Relaxed structures from a DFT study of these cases:
- a regular Si-Si bond with added 2 H near the interface of nitrided SiO2 on Si(001)
- a regular Si-Si bond near the interface of nitrided SiO2 on Si(001)

They can include metastable forms and reference structures, such as a clean host or a free molecule. Learned potentials proposed many of the starting structures, and made any amorphous part.

A periodic cell (H7N9O79Si169), relaxed in r2SCAN:
264
Lattice="12.1738 0 0 0 12.1738 0 0.1774 0.0424 29.7856" pbc="T T T"
O 0.748 5.767 0.126
O 4.863 9.841 0.165
O 7.22 2.588 0.309
Si 10.699 11.713 0.335
Si 1.617 0.283 0.37
Si 4.035 5.375 0.55
Si 8.769 3.043 0.562
O 1.287 3.409 0.646
Si 10.766 7.879 0.599
Si 6.361 10.359 0.606
Si 5.785 1.91 0.665
Si 8.488 6.99 0.737
Si 3.415 9.274 0.72
Si 0.077 6.335 1.554
Si 9.795 1.25 1.735
Si 1.416 2.202 1.747
Si 10.944 9.87 1.815
Si 4.858 3.658 1.902
Si 8.616 4.957 1.89
Si 3.759 7.284 1.87
Si 7.35 8.64 1.908
Si 6.106 0.029 1.998
Si 2.421 10.929 1.969
Si 11.649 1.829 3.1
Si 10.567 5.431 3.09
Si 1.843 6.745 3.12
Si 8.03 0.603 3.215
Si 3.085 2.959 3.249
Si 6.743 4.312 3.198
Si 5.559 7.908 3.241
Si 0.599 10.292 3.248
Si 9.168 9.275 3.252
Si 4.245 11.629 3.298
Si 9.864 7.315 4.447
Si 0.04 0.015 4.532
Si 7.384 2.461 4.53
Si 11.063 3.636 4.521
Si 2.436 4.872 4.484
Si 6.154 6.094 4.598
Si 1.256 8.494 4.586
Si 4.902 9.748 4.569
Si 3.705 1.232 4.684
Si 8.581 11.018 4.664
Si 5.579 1.84 5.942
Si 9.215 3.062 5.886
Si 0.671 4.26 5.912
Si 4.278 5.473 5.879
Si 8.034 6.706 5.867
Si 11.61 7.902 5.923
Si 3.091 9.121 5.928
Si 6.726 10.364 5.942
Si 1.843 0.609 5.951
Si 10.434 11.598 5.962
Si 9.81 1.252 7.287
Si 1.269 2.453 7.296
Si 4.92 3.666 7.266
Si 8.608 4.887 7.257
Si 0.057 6.08 7.279
Si 3.701 7.287 7.274
Si 7.384 8.517 7.253
Si 11.026 9.738 7.288
Si 2.48 10.947 7.283
Si 6.144 12.182 7.309
Si 7.99 0.608 8.638
Si 3.106 3.048 8.647
Si 6.756 4.278 8.605
Si 10.417 5.489 8.643
Si 1.886 6.68 8.649
Si 5.549 7.897 8.613
Si 9.19 9.131 8.638
Si 4.304 11.568 8.644
Si 11.624 1.851 8.658
Si 0.679 10.327 8.652
Si 3.694 1.217 10.003
Si 7.376 2.445 9.963
Si 11.035 3.682 10.01
Si 2.521 4.873 10.032
Si 6.145 6.082 9.991
Si 9.794 7.306 10.009
Si 1.28 8.5 10.014
Si 4.922 9.724 9.98
Si 8.587 10.952 10.002
Si 0.069 12.171 9.983
Si 5.547 1.831 11.311
Si 9.198 3.066 11.328
Si 6.743 10.336 11.341
Si 10.433 11.552 11.34
Si 1.872 0.596 11.373
Si 0.692 4.26 11.383
Si 4.347 5.506 11.411
Si 7.962 6.661 11.355
Si 11.621 7.916 11.372
Si 3.11 9.1 11.371
Si 9.852 1.24 12.638
Si 1.302 2.427 12.745
Si 5.018 3.647 12.704
Si 8.584 4.846 12.74
Si 12.245 6.094 12.725
Si 7.313 8.477 12.683
Si 11.007 9.742 12.739
Si 2.454 10.914 12.716
Si 6.12 12.181 12.668
Si 3.722 7.332 12.816
Si 8.009 0.639 13.915
Si 3.202 3.037 14.022
Si 9.139 9.058 14
Si 4.279 11.543 14.032
Si 11.627 1.809 14.09
Si 10.436 5.433 14.064
Si 1.847 6.708 14.138
Si 0.653 10.31 14.145
Si 6.809 4.202 14.16
Si 5.572 7.943 14.189
Si 8.45 10.93 15.204
Si 3.767 1.21 15.384
Si 2.561 4.831 15.372
Si 9.781 7.247 15.367
Si 7.511 2.342 15.471
Si 11.062 3.659 15.47
Si 6.175 6.025 15.512
Si 4.949 9.854 15.536
Si 12.235 12.157 15.483
Si 1.192 8.496 15.582
H 9.588 0.923 16.38
Si 10.166 11.706 16.523
Si 5.774 1.262 16.625
Si 1.862 0.908 16.738
Si 0.896 3.887 16.69
Si 7.925 6.969 16.739
Si 6.6 11.197 16.662
Si 4.188 5.814 16.751
Si 3.184 8.88 16.802
Si 9.402 2.827 16.91
Si 11.381 8.048 16.859
H 10.814 9.429 16.868
O 3.717 7.352 17.043
O 7.28 8.506 17.014
O 1.362 2.398 17.242
H 10.341 2.078 17.802
H 5.568 1.75 18.015
O 0.737 4.89 17.965
O 2.305 12.166 18.027
O 8.635 3.671 18.154
N 9.965 11.29 18.206
O 4.234 5.172 18.258
N 7.196 10.838 18.324
N 3.01 9.503 18.436
O 0.41 10.451 18.381
Si 7.058 9.129 18.516
Si 1.944 10.795 18.82
Si 8.376 6.68 19.036
O 5.574 8.766 19.012
Si 8.482 11.756 19.019
O 8.233 1.217 19.11
Si 11.166 7.478 19.234
Si 11.193 10.571 19.207
O 8.119 8.284 19.425
Si 8.271 2.819 19.503
Si 0.826 5.24 19.539
O 7.12 5.834 19.592
Si 4.08 8.769 19.602
N 9.931 6.227 19.672
O 0.408 6.809 19.71
Si 3.792 5.625 19.761
O 3.704 7.231 19.946
O 6.797 3.266 20.042
N 10.942 9.026 20.05
O 2.322 5.015 20.1
O 11.862 4.362 20.285
O 1.945 11.023 20.42
O 11.323 11.719 20.363
Si 6.499 4.758 20.62
O 8.723 11.296 20.559
Si 10.345 4.824 20.694
O 4.906 4.986 20.749
N 9.352 3.342 20.775
O 4.057 9.655 20.966
Si 10.066 11.726 21.39
Si 2.908 10.58 21.642
Si 10.697 9.037 21.782
O 7.326 5.033 21.99
O 9.853 0.948 22.078
O 10.479 5.373 22.237
Si 9.284 2.434 22.289
O 9.398 8.198 22.251
O 3.449 11.949 22.306
O 10.414 10.526 22.389
O 12.005 8.513 22.583
O 2.166 9.691 22.758
O 7.821 2.246 23.004
O 5.829 0.508 23.081
O 10.336 3.051 23.333
Si 7.033 5.669 23.442
Si 10.966 4.519 23.53
O 5.435 5.563 23.509
Si 4.291 0.321 23.56
O 0.4 4.45 23.613
O 7.431 7.229 23.61
Si 0.93 9.119 23.609
Si 8.741 8.185 23.743
Si 6.973 1.241 23.971
O 2.877 5.244 24.009
O 3.837 1.774 24.154
O 8.384 9.671 24.307
O 0.368 10.302 24.544
O 7.92 0.098 24.561
O 7.765 4.778 24.58
O 1.384 7.916 24.587
Si 1.552 4.643 24.72
Si 4.343 5.44 24.66
H 9.687 7.569 24.667
O 4.148 11.395 24.742
O 10.352 5.066 24.918
Si 8.733 11.019 25.149
O 10.289 11.472 25.077
O 6.175 1.972 25.222
Si 4.615 2.462 25.434
O 1.858 3.294 25.549
O 4.637 4.084 25.498
O 4.471 6.792 25.538
Si 8.97 4.645 25.661
Si 11.659 10.928 25.729
O 1.085 5.656 25.867
O 5.348 9.385 25.9
Si 0.872 7.228 25.961
Si 4.35 10.653 26.146
O 11.475 7.426 26.242
O 9.064 3.144 26.26
Si 5.242 7.862 26.482
O 0.356 12.051 26.493
O 2.966 10.011 26.718
O 8.364 10.78 26.703
O 6.718 7.344 26.809
N 3.764 2.041 26.895
O 8.713 5.652 26.878
O 11.245 9.877 26.878
Si 2.28 2.93 27.074
O 1.678 7.792 27.229
O 4.853 11.747 27.249
O 9.191 8.205 27.262
Si 10.791 8.409 27.321
O 10.796 1.481 27.482
Si 8.13 7.01 27.499
Si 9.397 2.266 27.59
O 1.15 2.018 27.743
Si 2.847 8.748 27.738
Si 12.243 0.839 27.767
H 7.266 1.351 27.799
O 4.278 7.969 27.785
N 8.231 1.052 27.861
Si 4.207 0.846 28.045
O 2.335 4.243 28.049
Si 8.441 11.551 28.123
O 9.543 3.311 28.84
O 11.331 8.114 28.802
O 9.863 11.322 28.897
O 2.948 0.406 28.971
O 5.345 1.482 29.006
O 7.295 10.847 29.023
O 7.917 6.798 29.073
H 5.119 5.613 29.173
O 2.542 9.196 29.247
N 0.213 0.098 29.347
Si 2.092 4.695 29.605

A periodic cell (H7N9O79Si169), relaxed in r2SCAN:
264
Lattice="12.1738 0 0 0 12.1738 0 0.1774 0.0424 29.7856" pbc="T T T"
O 0.748 5.767 0.126
O 4.863 9.841 0.165
O 7.22 2.588 0.309
Si 10.699 11.713 0.335
Si 1.617 0.283 0.37
Si 4.035 5.375 0.55
Si 8.769 3.043 0.562
O 1.287 3.409 0.646
Si 10.766 7.879 0.599
Si 6.361 10.359 0.606
Si 5.785 1.91 0.666
Si 8.488 6.99 0.737
Si 3.415 9.275 0.72
Si 0.077 6.335 1.554
Si 9.795 1.25 1.735
Si 1.416 2.202 1.747
Si 10.944 9.87 1.816
Si 4.858 3.658 1.902
Si 8.616 4.957 1.89
Si 3.759 7.284 1.87
Si 7.35 8.64 1.908
Si 6.106 0.029 1.998
Si 2.421 10.929 1.969
Si 11.649 1.829 3.1
Si 10.567 5.431 3.09
Si 1.843 6.745 3.12
Si 8.03 0.603 3.215
Si 3.085 2.959 3.249
Si 6.743 4.312 3.197
Si 5.559 7.907 3.242
Si 0.599 10.292 3.248
Si 9.168 9.275 3.252
Si 4.245 11.629 3.298
Si 9.864 7.315 4.448
Si 0.04 0.015 4.532
Si 7.384 2.461 4.53
Si 11.063 3.636 4.521
Si 2.436 4.872 4.484
Si 6.154 6.094 4.598
Si 1.256 8.494 4.586
Si 4.902 9.748 4.569
Si 3.705 1.232 4.684
Si 8.581 11.018 4.664
Si 5.579 1.84 5.942
Si 9.214 3.062 5.886
Si 0.671 4.26 5.912
Si 4.278 5.473 5.879
Si 8.034 6.706 5.867
Si 11.61 7.902 5.923
Si 3.091 9.121 5.928
Si 6.726 10.364 5.942
Si 1.843 0.609 5.951
Si 10.434 11.598 5.962
Si 9.81 1.252 7.287
Si 1.269 2.453 7.296
Si 4.92 3.666 7.266
Si 8.608 4.887 7.257
Si 0.057 6.08 7.279
Si 3.701 7.287 7.274
Si 7.384 8.517 7.253
Si 11.026 9.738 7.288
Si 2.48 10.947 7.283
Si 6.144 12.182 7.309
Si 7.99 0.608 8.638
Si 3.106 3.048 8.647
Si 6.756 4.278 8.605
Si 10.417 5.489 8.643
Si 1.886 6.68 8.649
Si 5.549 7.897 8.613
Si 9.19 9.131 8.638
Si 4.304 11.568 8.644
Si 11.624 1.851 8.658
Si 0.679 10.328 8.653
Si 3.694 1.217 10.003
Si 7.376 2.445 9.963
Si 11.035 3.682 10.01
Si 2.521 4.873 10.032
Si 6.144 6.082 9.991
Si 9.794 7.306 10.009
Si 1.28 8.5 10.014
Si 4.922 9.724 9.98
Si 8.587 10.952 10.002
Si 0.069 12.171 9.983
Si 5.547 1.831 11.311
Si 9.198 3.066 11.328
Si 6.742 10.336 11.341
Si 10.432 11.552 11.34
Si 1.872 0.596 11.373
Si 0.691 4.26 11.383
Si 4.347 5.506 11.411
Si 7.962 6.661 11.355
Si 11.62 7.916 11.372
Si 3.11 9.1 11.371
Si 9.852 1.24 12.638
Si 1.302 2.427 12.745
Si 5.018 3.648 12.704
Si 8.584 4.845 12.74
Si 12.245 6.094 12.725
Si 7.313 8.477 12.683
Si 11.007 9.742 12.739
Si 2.454 10.914 12.716
Si 6.12 12.181 12.668
Si 3.722 7.332 12.816
Si 8.009 0.639 13.915
Si 3.202 3.037 14.022
Si 9.139 9.058 14
Si 4.279 11.543 14.032
Si 11.627 1.809 14.09
Si 10.436 5.433 14.064
Si 1.847 6.708 14.138
Si 0.653 10.31 14.145
Si 6.809 4.202 14.16
Si 5.571 7.943 14.189
Si 8.45 10.93 15.204
Si 3.767 1.21 15.384
Si 2.561 4.831 15.372
Si 9.781 7.247 15.367
Si 7.511 2.342 15.471
Si 11.062 3.659 15.47
Si 6.175 6.025 15.512
Si 4.949 9.854 15.536
Si 12.235 12.157 15.483
Si 1.192 8.496 15.582
H 9.587 0.923 16.379
Si 10.166 11.706 16.523
Si 5.774 1.262 16.625
Si 1.862 0.908 16.738
Si 0.896 3.887 16.69
Si 7.925 6.969 16.739
Si 6.6 11.197 16.662
Si 4.188 5.814 16.751
Si 3.184 8.88 16.802
Si 9.402 2.827 16.91
Si 11.381 8.048 16.859
H 10.814 9.429 16.868
O 3.717 7.352 17.043
O 7.28 8.506 17.014
O 1.362 2.398 17.242
H 10.342 2.078 17.801
H 5.568 1.75 18.015
O 0.736 4.89 17.965
O 2.305 12.166 18.027
O 8.636 3.671 18.154
N 9.965 11.29 18.206
O 4.234 5.172 18.258
N 7.196 10.838 18.324
N 3.01 9.503 18.436
O 0.41 10.451 18.381
Si 7.058 9.129 18.516
Si 1.944 10.795 18.82
Si 8.376 6.679 19.036
O 5.574 8.766 19.012
Si 8.482 11.756 19.019
O 8.233 1.217 19.11
Si 11.166 7.478 19.234
Si 11.193 10.57 19.207
O 8.119 8.284 19.425
Si 8.272 2.819 19.503
Si 0.826 5.24 19.539
O 7.12 5.833 19.592
Si 4.08 8.769 19.602
N 9.931 6.226 19.672
O 0.408 6.809 19.71
Si 3.792 5.625 19.761
O 3.704 7.231 19.946
O 6.797 3.266 20.041
N 10.942 9.026 20.05
O 2.322 5.016 20.1
O 11.862 4.362 20.285
O 1.946 11.023 20.42
O 11.323 11.718 20.363
Si 6.498 4.758 20.62
O 8.723 11.296 20.559
Si 10.345 4.824 20.694
O 4.906 4.986 20.749
N 9.353 3.342 20.776
O 4.057 9.655 20.966
Si 10.066 11.726 21.39
Si 2.908 10.581 21.642
Si 10.697 9.037 21.782
O 7.326 5.033 21.989
O 9.854 0.948 22.078
O 10.479 5.373 22.238
Si 9.285 2.434 22.289
O 9.399 8.198 22.251
O 3.449 11.949 22.306
O 10.414 10.526 22.389
O 12.006 8.513 22.583
O 2.166 9.692 22.758
O 7.822 2.246 23.004
O 5.829 0.509 23.081
O 10.337 3.051 23.333
Si 7.033 5.669 23.442
Si 10.966 4.519 23.53
O 5.435 5.562 23.509
Si 4.291 0.321 23.56
O 0.4 4.45 23.613
O 7.431 7.229 23.61
Si 0.93 9.119 23.609
Si 8.741 8.185 23.743
Si 6.973 1.241 23.972
O 2.877 5.244 24.009
O 3.838 1.775 24.154
O 8.384 9.671 24.307
O 0.368 10.302 24.544
O 7.92 0.098 24.561
O 7.765 4.779 24.58
O 1.384 7.916 24.587
Si 1.552 4.643 24.72
Si 4.343 5.44 24.66
H 9.686 7.569 24.667
O 4.148 11.396 24.742
O 10.352 5.066 24.918
Si 8.733 11.019 25.149
O 10.289 11.472 25.077
O 6.175 1.972 25.222
Si 4.615 2.462 25.434
O 1.858 3.294 25.549
O 4.637 4.084 25.498
O 4.471 6.792 25.537
Si 8.969 4.645 25.661
Si 11.659 10.928 25.729
O 1.085 5.656 25.867
O 5.348 9.386 25.9
Si 0.872 7.229 25.961
Si 4.35 10.653 26.146
O 11.475 7.426 26.242
O 9.064 3.144 26.26
Si 5.242 7.862 26.482
O 0.356 12.051 26.493
O 2.966 10.012 26.718
O 8.364 10.78 26.703
O 6.718 7.344 26.809
N 3.764 2.042 26.895
O 8.713 5.652 26.878
O 11.245 9.877 26.878
Si 2.28 2.93 27.074
O 1.678 7.792 27.229
O 4.853 11.748 27.249
O 9.191 8.204 27.262
Si 10.791 8.408 27.321
O 10.796 1.482 27.482
Si 8.13 7.01 27.499
Si 9.397 2.266 27.59
O 1.15 2.018 27.743
Si 2.847 8.748 27.738
Si 12.243 0.839 27.767
H 7.266 1.352 27.801
O 4.278 7.969 27.784
N 8.231 1.052 27.861
Si 4.207 0.846 28.046
O 2.334 4.243 28.049
Si 8.441 11.552 28.124
O 9.543 3.311 28.84
O 11.331 8.114 28.802
O 9.863 11.322 28.897
O 2.949 0.407 28.971
O 5.346 1.483 29.005
O 7.295 10.847 29.023
O 7.918 6.798 29.073
H 5.119 5.613 29.173
O 2.542 9.196 29.247
N 0.213 0.098 29.347
Si 2.091 4.695 29.605

A periodic cell (H7N9O79Si169, charge +1, net moment 1 μB), relaxed in r2SCAN:
264
Lattice="12.1738 0 0 0 12.1738 0 0.1774 0.0424 29.7856" pbc="T T T"
O 0.746 5.77 0.127
O 4.86 9.846 0.168
O 7.214 2.593 0.302
Si 10.695 11.718 0.336
Si 1.61 0.286 0.369
Si 4.034 5.385 0.546
Si 8.764 3.048 0.555
O 1.288 3.411 0.637
Si 10.766 7.878 0.595
Si 6.357 10.363 0.612
Si 5.782 1.913 0.664
Si 8.486 6.998 0.731
Si 3.415 9.278 0.724
Si 0.074 6.339 1.553
Si 9.79 1.259 1.73
Si 1.411 2.21 1.743
Si 10.941 9.873 1.808
Si 4.854 3.666 1.895
Si 8.611 4.965 1.881
Si 3.756 7.29 1.872
Si 7.346 8.646 1.905
Si 6.103 0.037 1.999
Si 2.416 10.935 1.966
Si 11.641 1.844 3.094
Si 10.559 5.442 3.085
Si 1.837 6.757 3.117
Si 8.026 0.618 3.211
Si 3.079 2.974 3.243
Si 6.736 4.325 3.19
Si 5.554 7.92 3.24
Si 9.163 9.288 3.243
Si 0.592 10.304 3.243
Si 4.238 11.644 3.293
Si 9.854 7.33 4.437
Si 0.032 0.03 4.523
Si 7.378 2.477 4.524
Si 11.055 3.65 4.515
Si 2.429 4.887 4.478
Si 6.147 6.107 4.594
Si 1.249 8.508 4.58
Si 4.895 9.763 4.563
Si 3.699 1.25 4.678
Si 8.575 11.032 4.655
Si 1.834 0.628 5.941
Si 5.573 1.862 5.936
Si 9.206 3.083 5.88
Si 0.661 4.28 5.903
Si 4.268 5.493 5.873
Si 8.026 6.726 5.859
Si 11.597 7.924 5.91
Si 3.083 9.14 5.918
Si 6.719 10.386 5.932
Si 10.426 11.619 5.952
Si 8.599 4.91 7.25
Si 7.375 8.54 7.241
Si 6.136 0.03 7.299
Si 9.802 1.274 7.278
Si 1.26 2.473 7.284
Si 4.912 3.69 7.259
Si 12.215 6.106 7.261
Si 3.692 7.31 7.266
Si 11.016 9.761 7.276
Si 2.47 10.967 7.271
Si 7.981 0.635 8.627
Si 11.615 1.878 8.647
Si 3.095 3.072 8.634
Si 6.746 4.311 8.599
Si 10.406 5.519 8.632
Si 1.863 6.714 8.628
Si 5.541 7.926 8.603
Si 9.179 9.158 8.625
Si 0.667 10.355 8.64
Si 4.293 11.59 8.63
Si 7.361 2.474 9.949
Si 0.059 0.026 9.971
Si 3.679 1.236 9.987
Si 11.026 3.713 9.995
Si 2.494 4.906 9.998
Si 6.139 6.119 9.987
Si 9.784 7.338 9.997
Si 1.266 8.532 10.002
Si 4.914 9.753 9.972
Si 8.577 10.979 9.989
Si 5.528 1.856 11.29
Si 9.182 3.111 11.306
Si 6.737 10.369 11.333
Si 10.422 11.584 11.325
Si 1.86 0.621 11.365
Si 0.681 4.29 11.367
Si 4.309 5.554 11.365
Si 7.96 6.706 11.356
Si 11.606 7.95 11.361
Si 3.097 9.13 11.356
Si 9.84 1.285 12.604
Si 4.947 3.69 12.632
Si 6.112 0.04 12.661
Si 1.287 2.454 12.733
Si 8.575 4.882 12.732
Si 12.238 6.127 12.705
Si 7.316 8.528 12.693
Si 11.002 9.783 12.731
Si 2.453 10.939 12.709
Si 3.708 7.366 12.798
Si 7.998 0.733 13.893
Si 3.179 3.069 14.012
Si 9.135 9.153 14.019
Si 4.278 11.568 14.03
Si 11.601 1.849 14.063
Si 6.708 4.28 14.06
Si 10.44 5.482 14.056
Si 1.837 6.74 14.126
Si 0.65 10.335 14.138
Si 5.556 7.982 14.171
Si 8.429 11.071 15.219
Si 12.224 0.039 15.448
Si 3.749 1.234 15.371
Si 7.342 2.429 15.372
Si 2.529 4.854 15.368
Si 9.79 7.314 15.368
Si 11.074 3.669 15.463
Si 6.146 6.069 15.477
Si 4.944 9.876 15.535
Si 1.19 8.517 15.598
H 8.574 4.969 16.405
Si 10.371 11.171 16.448
Si 5.734 1.282 16.646
Si 9.02 3.544 16.573
H 10.793 9.718 16.565
Si 1.858 0.91 16.724
Si 0.896 3.888 16.72
Si 4.175 5.82 16.735
Si 7.936 6.947 16.711
Si 6.595 11.215 16.675
Si 3.196 8.882 16.807
Si 11.507 7.714 16.867
O 7.266 8.484 17.012
O 3.722 7.358 17.056
O 1.346 2.384 17.253
H 5.562 1.804 18.029
O 0.781 4.842 18.028
O 2.3 12.145 18
O 9.035 3.398 18.214
O 4.23 5.157 18.233
N 7.275 10.79 18.314
N 10.107 11.434 18.275
H 10.554 0.168 18.443
O 0.442 10.412 18.425
Si 7.078 9.081 18.514
N 3.047 9.492 18.451
Si 1.996 10.784 18.826
Si 8.423 6.661 19.01
O 5.605 8.774 19.054
Si 8.457 11.704 19.093
O 8.296 1.138 19.187
Si 11.207 7.407 19.249
O 8.164 8.262 19.415
Si 11.31 10.464 19.352
Si 8.399 2.74 19.54
O 7.167 5.8 19.539
Si 0.872 5.2 19.595
Si 4.103 8.745 19.625
N 9.96 6.18 19.685
Si 3.831 5.59 19.753
O 0.447 6.771 19.768
O 6.907 3.251 19.941
O 3.754 7.198 19.952
O 2.372 4.985 20.14
N 10.974 8.956 20.108
O 11.9 4.327 20.338
O 1.975 11.033 20.419
O 11.352 11.67 20.442
Si 6.56 4.72 20.571
O 8.772 11.182 20.587
Si 10.38 4.783 20.735
O 4.967 4.92 20.694
N 9.412 3.281 20.835
O 4.059 9.632 20.985
Si 10.077 11.655 21.47
Si 2.924 10.578 21.657
Si 10.716 8.952 21.857
O 7.36 4.999 21.952
O 9.832 0.886 22.114
O 10.483 5.333 22.273
O 9.407 8.132 22.292
O 3.468 11.948 22.306
Si 9.311 2.393 22.353
O 10.438 10.451 22.444
O 12.034 8.446 22.634
O 2.153 9.697 22.755
O 7.841 2.226 23.044
O 5.839 0.504 23.089
O 10.385 2.998 23.374
Si 7.038 5.629 23.409
O 5.445 5.48 23.472
Si 4.299 0.321 23.57
O 0.425 4.431 23.612
Si 10.992 4.482 23.565
O 7.388 7.204 23.571
Si 0.958 9.098 23.644
Si 8.705 8.135 23.773
Si 6.977 1.218 24.003
O 2.894 5.233 24.009
O 3.85 1.776 24.159
O 8.38 9.635 24.316
O 7.8 4.767 24.547
O 7.92 0.06 24.566
Si 4.367 5.419 24.647
O 1.454 7.911 24.613
O 0.37 10.277 24.563
Si 1.573 4.631 24.723
H 9.614 7.491 24.712
O 4.141 11.391 24.742
O 10.377 5.032 24.946
O 10.287 11.433 25.077
O 6.178 1.949 25.247
Si 8.73 10.983 25.166
Si 4.62 2.455 25.45
O 4.654 4.076 25.509
O 4.521 6.787 25.491
O 1.875 3.283 25.55
Si 8.974 4.629 25.665
Si 11.662 10.916 25.745
O 1.087 5.644 25.862
O 5.354 9.387 25.884
Si 0.898 7.217 25.97
Si 4.348 10.645 26.146
O 11.5 7.448 26.213
O 9.047 3.125 26.254
Si 5.261 7.86 26.459
O 0.354 12.055 26.486
O 2.967 9.989 26.709
O 8.363 10.754 26.716
O 6.741 7.357 26.786
N 3.764 2.034 26.902
O 8.704 5.638 26.873
O 11.258 9.88 26.908
Si 2.283 2.927 27.081
O 9.213 8.188 27.248
O 4.845 11.738 27.25
O 1.693 7.761 27.25
Si 10.81 8.399 27.32
O 10.789 1.474 27.473
Si 8.14 7.007 27.492
Si 9.388 2.254 27.589
O 1.144 2.021 27.742
Si 2.863 8.73 27.738
Si 12.238 0.84 27.765
H 7.258 1.341 27.812
O 4.294 7.95 27.759
N 8.225 1.04 27.857
O 2.337 4.245 28.046
Si 4.205 0.837 28.051
Si 8.438 11.543 28.131
O 9.536 3.307 28.83
O 11.344 8.082 28.796
O 9.859 11.319 28.901
O 2.941 0.405 28.971
O 5.346 1.472 29.007
O 7.288 10.846 29.027
O 7.919 6.806 29.064
H 5.119 5.627 29.171
O 2.557 9.187 29.242
N 0.208 0.101 29.345
Si 2.091 4.701 29.602
